Relaxed structures: I4/mcm CuAl2(101) on P42/mnm MgF2(100)

3 cells of CuAl2(101) on 5 of MgF2(100), with [10-1] along [012]; the film is strained by +4.4% and −3.5% in the plane and −0.1% along its normal. The learned potential PET-MAD placed the film on the substrate, for up to three pairs of terminations. DFT then relaxed up to 6 Å on each side of the interface, with the rest of the substrate held and the rest of the film rigid, and the same atoms of each slab alone.

The interface (42 Al, 21 Cu, 80 F and 40 Mg atoms), relaxed in r2SCAN+rVV10:
183
Lattice="-6.0533 4.5863 0 -3.0267 -9.1727 0 0 0 44.8" pbc="T T F"
F -3.028 -7.535 6.88
F -6.054 -2.948 6.88
F -3.028 -2.948 6.88
F -6.054 1.638 6.88
F -3.028 1.638 6.88
Mg -4.541 -6.936 7.862
Mg -7.567 -2.35 7.862
Mg -4.541 -2.35 7.862
Mg -1.514 -2.35 7.862
Mg -4.541 2.237 7.862
F -6.054 -5.865 8.709
F -3.027 -5.865 8.709
F -6.054 -1.279 8.709
F -3.027 -1.279 8.709
F -6.054 3.308 8.709
F -7.567 -3.634 9.322
F -4.541 -3.633 9.322
F -1.514 -3.633 9.322
F -4.541 0.953 9.322
F -1.514 0.953 9.322
Mg -3.027 -9.17 10.2
Mg -6.054 -4.583 10.2
Mg -3.027 -4.583 10.2
Mg -6.054 0.003 10.2
Mg -3.027 0.003 10.2
F -7.567 -5.513 11.089
F -4.54 -5.513 11.089
F -7.567 -0.927 11.089
F -4.54 -0.927 11.089
F -1.514 -0.927 11.089
F -3.027 -7.798 11.61
F -6.053 -3.212 11.61
F -3.027 -3.212 11.61
F -6.053 1.375 11.61
F -3.027 1.375 11.61
Mg -4.54 -6.88 12.51
Mg -7.567 -2.293 12.51
Mg -4.54 -2.293 12.51
Mg -1.513 -2.293 12.51
Mg -4.54 2.293 12.51
F -6.053 -5.975 13.415
F -3.027 -5.975 13.415
F -6.053 -1.388 13.415
F -3.027 -1.388 13.415
F -6.053 3.198 13.415
F -7.567 -3.682 13.898
F -4.54 -3.681 13.898
F -1.513 -3.682 13.898
F -4.54 0.905 13.898
F -1.513 0.905 13.898
Mg -6.053 -4.586 14.803
Mg -3.027 -4.586 14.803
Mg -6.053 0 14.803
Mg -3.027 0 14.803
Mg 0 0 14.803
F -7.567 -5.491 15.708
F -4.54 -5.491 15.708
F -7.567 -0.905 15.708
F -4.54 -0.905 15.708
F -1.513 -0.905 15.708
F -3.027 -7.784 16.192
F -6.053 -3.198 16.192
F -3.027 -3.198 16.192
F -6.053 1.388 16.192
F -3.027 1.388 16.192
Mg -4.54 -6.88 17.096
Mg -7.567 -2.293 17.096
Mg -4.54 -2.293 17.096
Mg -1.513 -2.293 17.096
Mg -4.54 2.293 17.096
F -6.053 -5.975 18.001
F -3.027 -5.975 18.001
F -6.053 -1.388 18.001
F -3.027 -1.388 18.001
F -6.053 3.198 18.001
F -7.567 -3.682 18.485
F -4.54 -3.681 18.485
F -1.513 -3.682 18.485
F -4.54 0.905 18.485
F -1.513 0.905 18.485
Mg -6.053 -4.586 19.39
Mg -3.027 -4.586 19.39
Mg -6.053 0 19.39
Mg -3.027 0 19.39
Mg 0 0 19.39
F -7.572 -5.491 20.314
F -4.541 -5.525 20.284
F -7.565 -0.925 20.295
F -4.551 -0.918 20.266
F -1.507 -0.904 20.293
F -3.028 -7.825 20.811
F -6.054 -3.221 20.812
F -3.031 -3.207 20.805
F -6.058 1.4 20.82
F -3.049 1.358 20.831
Mg -4.549 -6.927 21.706
Mg -7.567 -2.321 21.703
Mg -4.555 -2.261 21.68
Mg -1.532 -2.254 21.703
Mg -4.54 2.334 21.738
F -3.041 -5.977 22.535
F -3.074 -1.288 22.512
F -5.998 -5.922 22.584
F -6.073 -1.344 22.584
F -6.083 3.195 22.698
F -1.548 -3.653 23.11
F -4.511 -3.614 23.116
F -4.583 0.961 23.147
F -7.58 -3.709 23.16
F -1.486 0.837 23.182
Mg -3.022 -4.624 23.902
Mg -6.126 0.046 24.031
Mg -3.082 0.016 24.026
Mg -5.994 -4.515 24.065
Mg -6.02 4.52 24.161
F -7.296 -5.786 24.811
F -7.638 -1.151 24.75
F -4.429 -5.492 24.885
F -2.122 -1.45 24.875
F -4.675 -0.857 24.921
Al -7.697 -2.495 26.157
Al -3.827 2.138 26.231
Al -2.613 -2.515 26.29
Cu -4.25 -7.795 26.431
Cu -5.259 -3.082 26.524
Cu -6.222 1.501 26.633
Al -4.085 -5.183 26.878
Al -4.988 -0.563 26.902
Al -6.052 4.003 27.216
Al -6.615 -4.562 28.049
Al -1.692 -4.601 28.002
Al -2.675 -0.015 28.058
Cu -5.412 -6.731 28.331
Cu -6.448 -2.083 28.358
Cu -1.413 -2.166 28.464
Al -2.932 -7.332 28.635
Al -3.976 -2.757 28.692
Al -4.922 1.802 28.76
Al -4.12 -5.194 29.904
Al -5.135 -0.6 29.937
Al -6.137 4.019 29.966
Cu -6.629 -5.819 30.232
Cu -7.677 -1.249 30.223
Cu -2.629 -1.242 30.254
Al -6.423 -3.366 30.615
Al -2.389 1.22 30.628
Al -1.38 -3.385 30.664
Al -2.98 -7.414 31.71
Al -3.988 -2.828 31.71
Al -4.997 1.758 31.71
Cu -7.803 -4.962 32.099
Cu -2.759 -4.962 32.099
Cu -3.768 -0.376 32.099
Al -5.296 -5.612 32.403
Al -6.305 -1.025 32.403
Al -1.261 -1.025 32.403
Al -6.558 -3.411 33.65
Al -1.514 -3.411 33.65
Al -2.522 1.176 33.65
Cu -3.026 -8.65 33.922
Cu -4.035 -4.064 33.922
Cu -5.044 0.522 33.922
Al -2.833 -6.212 34.354
Al -3.842 -1.626 34.354
Al -4.851 2.961 34.354
Al -5.412 -5.644 35.371
Al -6.421 -1.057 35.371
Al -1.376 -1.057 35.371
Cu -4.26 -7.787 35.809
Cu -5.269 -3.201 35.809
Cu -6.278 1.385 35.809
Al -7.834 -3.805 36.145
Al -2.79 -3.805 36.145
Al -3.799 0.781 36.145
Al -3.071 -6.225 37.405
Al -4.08 -1.638 37.405
Al -5.089 2.948 37.405
Cu -5.566 -6.825 37.683
Cu -6.575 -2.238 37.683
Cu -1.53 -2.239 37.683
Al -5.805 -4.508 37.919
Al -6.814 0.078 37.919
Al -1.769 0.078 37.919

The strained slab of I4/mcm CuAl2(101) alone (42 Al and 21 Cu atoms), relaxed in r2SCAN+rVV10:
63
Lattice="-6.0533 4.5863 0 -3.0267 -9.1727 0 0 0 25.6" pbc="T T F"
Al -7.851 -2.792 6.965
Al -2.807 -2.789 6.966
Al -3.816 1.795 6.966
Cu -4.311 -7.612 7.231
Cu -5.32 -3.026 7.231
Cu -6.329 1.561 7.232
Al -4.134 -5.152 7.725
Al -5.142 -0.566 7.725
Al -6.151 4.02 7.724
Al -6.735 -4.562 8.763
Al -1.691 -4.562 8.762
Al -2.7 0.024 8.762
Cu -5.547 -6.694 9.125
Cu -6.556 -2.107 9.125
Cu -1.511 -2.107 9.126
Al -3.038 -7.312 9.434
Al -4.048 -2.726 9.434
Al -5.056 1.861 9.434
Al -4.243 -5.136 10.641
Al -5.252 -0.549 10.641
Al -0.207 -0.549 10.641
Cu -6.778 -5.772 10.963
Cu -7.787 -1.186 10.963
Cu -2.743 -1.186 10.963
Al -6.561 -3.321 11.356
Al -1.516 -3.321 11.356
Al -2.525 1.265 11.356
Al -3.118 -7.355 12.427
Al -4.127 -2.769 12.427
Al -5.136 1.817 12.427
Cu -7.941 -4.903 12.816
Cu -2.897 -4.903 12.816
Cu -3.906 -0.317 12.816
Al -5.435 -5.553 13.12
Al -6.444 -0.966 13.12
Al -1.399 -0.966 13.12
Al -6.696 -3.352 14.368
Al -1.652 -3.352 14.368
Al -2.661 1.234 14.368
Cu -3.165 -8.591 14.64
Cu -4.173 -4.005 14.64
Cu -5.182 0.581 14.64
Al -2.972 -6.153 15.072
Al -3.981 -1.567 15.072
Al -4.989 3.02 15.072
Al -5.55 -5.585 16.089
Al -6.559 -0.998 16.089
Al -1.515 -0.998 16.089
Cu -4.399 -7.728 16.527
Cu -5.407 -3.142 16.527
Cu -6.416 1.444 16.527
Al -7.972 -3.746 16.862
Al -2.928 -3.747 16.862
Al -3.937 0.84 16.862
Al -3.209 -6.166 18.123
Al -4.218 -1.579 18.123
Al -5.227 3.007 18.123
Cu -5.704 -6.766 18.4
Cu -6.713 -2.18 18.4
Cu -1.669 -2.18 18.4
Al -5.943 -4.45 18.637
Al -6.952 0.137 18.637
Al -1.908 0.137 18.637
